Relaxed crystal structures

KCuZrTe3 (P21/m), relaxed in r2SCAN:
{"group": "P2_1/m", "cell": {"a": 8.776, "b": 4.158, "c": 10.88, "beta": 112.23}, "sites": [["K", "2e", 0.2299, 0.25, 0.2007], ["Cu", "2e", 0.4139, 0.25, 0.8976], ["Zr", "2e", 0.8024, 0.25, 0.3287], ["Te", "2e", 0.422, 0.25, 0.6612], ["Te", "2e", 0.7388, 0.25, 0.053], ["Te", "2e", 0.9424, 0.25, 0.6279]]}

KCuZrTe3 (Pnma), relaxed in r2SCAN:
{"group": "Pnma", "cell": {"a": 11.114, "b": 4.142, "c": 15.627}, "sites": [["K", "4c", 0.2735, 0.25, 0.0019], ["Cu", "4c", 0.2457, 0.25, 0.7182], ["Zr", "4c", 0.0406, 0.25, 0.2497], ["Te", "4c", 0.0427, 0.25, 0.6308], ["Te", "4c", 0.4297, 0.25, 0.6199], ["Te", "4c", 0.2752, 0.25, 0.3192]]}

Ag2CuSbSe4 (I-42m), relaxed in r2SCAN:
{"group": "I-42m", "cell": {"a": 5.75, "c": 12.468}, "sites": [["Ag", "4d", 0, 0.5, 0.25], ["Cu", "2a", 0, 0, 0], ["Sb", "2b", 0, 0, 0.5], ["Se", "8i", 0.2385, 0.2385, 0.1161]]}

Ag2CuSbSe4 (I-4), relaxed in r2SCAN:
{"group": "I-4", "cell": {"a": 6.028, "c": 11.364}, "sites": [["Ag", "2a", 0, 0, 0], ["Sb", "2b", 0, 0, 0.5], ["Ag", "2c", 0, 0.5, 0.25], ["Cu", "2d", 0, 0.5, 0.75], ["Se", "8g", 0.2751, 0.2406, 0.1324]]}
